Relaxed surfaces of Mn3Si (P63/mmc)

Miller indices refer to the conventional cell with roughly a = 5.3 Å, c = 4.2 Å. A slab's termination, or an adsorbate's site, needn't be the most stable one. Unless it was free, the lattice is the bulk crystal's, which may come from another functional.

A (10-10) slab (18 Mn and 6 Si atoms, net moment 13.2 μB), relaxed in r2SCAN:
24
Lattice="4.2904 0 0 0 5.1731 0 0 0 26.3305" pbc="T T F"
Si 3.218 0 7.225
Mn 3.218 2.587 7.309
Mn 1.073 1.215 7.79
Mn 1.073 3.958 7.79
Mn 3.218 1.249 9.499
Mn 3.218 3.924 9.499
Mn 1.073 2.587 10.003
Si 1.073 0 10.095
Mn 3.218 0 11.744
Si 3.218 2.587 11.689
Mn 1.073 1.321 12.332
Mn 1.073 3.853 12.332
Mn 3.218 1.321 13.999
Mn 3.218 3.853 13.999
Mn 1.073 0 14.587
Si 1.073 2.587 14.642
Si 3.218 0 16.235
Mn 3.218 2.587 16.327
Mn 1.073 1.249 16.831
Mn 1.073 3.924 16.831
Mn 3.218 1.215 18.54
Mn 3.218 3.958 18.54
Mn 1.073 2.587 19.022
Si 1.073 0 19.106

A (0001) slab (18 Mn and 6 Si atoms, net moment 16.2 μB), relaxed in r2SCAN:
24
Lattice="5.1731 0 0 2.5866 4.5411 0 0 0 25.0061" pbc="T T F"
Si 5.173 3.059 7.049
Mn 1.311 0.782 7.078
Mn 3.862 0.782 7.078
Mn 2.587 3.077 7.139
Si 2.587 1.451 9.285
Mn 5.173 1.479 9.259
Mn 3.897 3.728 9.284
Mn 6.45 3.728 9.284
Mn 1.305 0.799 11.429
Mn 3.868 0.799 11.429
Mn 2.587 3.059 11.437
Si 5.173 3.076 11.432
Si 2.587 1.465 13.574
Mn 5.173 1.482 13.569
Mn 3.892 3.742 13.577
Mn 6.455 3.742 13.577
Mn 1.31 0.813 15.722
Mn 3.863 0.813 15.722
Mn 2.587 3.062 15.747
Si 5.173 3.09 15.721
Mn 5.173 1.465 17.867
Mn 3.897 3.759 17.928
Mn 6.449 3.759 17.928
Si 2.587 1.482 17.958

A (30-31) slab (48 Mn and 16 Si atoms, net moment 42.8 μB), relaxed in r2SCAN:
64
Lattice="5.1731 0 0 2.5866 13.6489 0 0 0 25.0674" pbc="T T F"
Mn 3.858 13.461 7.075
Mn 6.488 13.461 7.075
Mn 2.587 2.043 7.336
Si 5.173 2.048 7.265
Mn 5.173 8.363 7.725
Si 2.587 8.606 7.888
Mn 3.882 10.764 7.9
Mn 6.464 10.764 7.9
Mn 2.587 6.093 8.485
Mn 1.226 3.805 8.576
Mn 3.947 3.805 8.576
Si 5.173 5.985 8.628
Mn 5.173 12.626 9.215
Si 2.587 12.642 9.257
Mn 1.266 1.229 9.439
Mn 3.908 1.229 9.439
Mn 3.9 7.846 9.988
Mn 6.446 7.846 9.988
Mn 2.587 10.089 10.054
Si 5.173 10.072 10.1
Mn 2.587 3.083 10.675
Si 5.173 3.057 10.718
Mn 1.273 5.294 10.786
Mn 3.9 5.294 10.786
Mn 3.9 11.906 11.4
Mn 6.446 11.906 11.4
Si 2.587 0.497 11.504
Mn 5.173 0.481 11.533
Mn 2.587 7.078 12.128
Si 5.173 7.1 12.124
Mn 3.891 9.339 12.244
Mn 6.455 9.339 12.244
Mn 1.304 2.313 12.823
Mn 3.869 2.313 12.823
Si 2.587 4.551 12.943
Mn 5.173 4.573 12.939
Mn 2.587 11.17 13.534
Si 5.173 11.155 13.563
Mn 3.9 13.394 13.668
Mn 6.446 13.394 13.668
Mn 1.314 6.358 14.281
Mn 3.86 6.358 14.281
Si 2.587 8.595 14.35
Mn 5.173 8.568 14.392
Si 2.587 1.579 14.968
Mn 5.173 1.563 15.013
Mn 1.313 3.805 15.079
Mn 3.86 3.805 15.079
Mn 3.852 10.422 15.628
Mn 6.494 10.422 15.628
Si 2.587 12.658 15.811
Mn 5.173 12.675 15.852
Si 2.587 5.666 16.439
Mn 3.813 7.846 16.491
Mn 6.533 7.846 16.491
Mn 5.173 5.558 16.582
Mn 1.295 0.888 17.167
Mn 3.878 0.888 17.167
Si 5.173 3.046 17.18
Mn 2.587 3.289 17.342
Mn 5.173 9.609 17.731
Si 2.587 9.603 17.802
Mn 3.858 11.839 17.993
Mn 6.488 11.839 17.993

A (11-20) slab (24 Mn and 8 Si atoms, net moment 18 μB), relaxed in r2SCAN:
32
Lattice="4.2904 0 0 0 8.9908 0 0 0 24.8186" pbc="T T F"
Mn 1.073 8.028 7.207
Mn 3.218 0.546 7.362
Mn 1.073 1.512 8.528
Si 1.073 5.945 8.54
Si 3.218 2.746 8.618
Mn 3.218 7.238 8.63
Mn 1.073 3.702 9.695
Mn 3.218 5.034 9.75
Mn 1.073 8.214 9.774
Mn 3.218 0.573 9.95
Si 1.073 1.427 11.08
Mn 1.073 6.017 11.069
Mn 3.218 2.774 11.15
Si 3.218 7.36 11.212
Mn 1.073 3.699 12.293
Mn 3.218 5.105 12.386
Mn 1.073 8.167 12.433
Mn 3.218 0.582 12.526
Si 1.073 5.912 13.607
Mn 1.073 1.507 13.668
Si 3.218 2.854 13.738
Mn 3.218 7.254 13.75
Mn 1.073 3.708 14.868
Mn 3.218 5.058 15.044
Mn 3.218 0.578 15.124
Mn 1.073 8.237 15.069
Si 1.073 1.535 16.201
Mn 1.073 6.033 16.189
Mn 3.218 2.768 16.291
Si 3.218 7.326 16.278
Mn 1.073 3.735 17.457
Mn 3.218 5.243 17.611
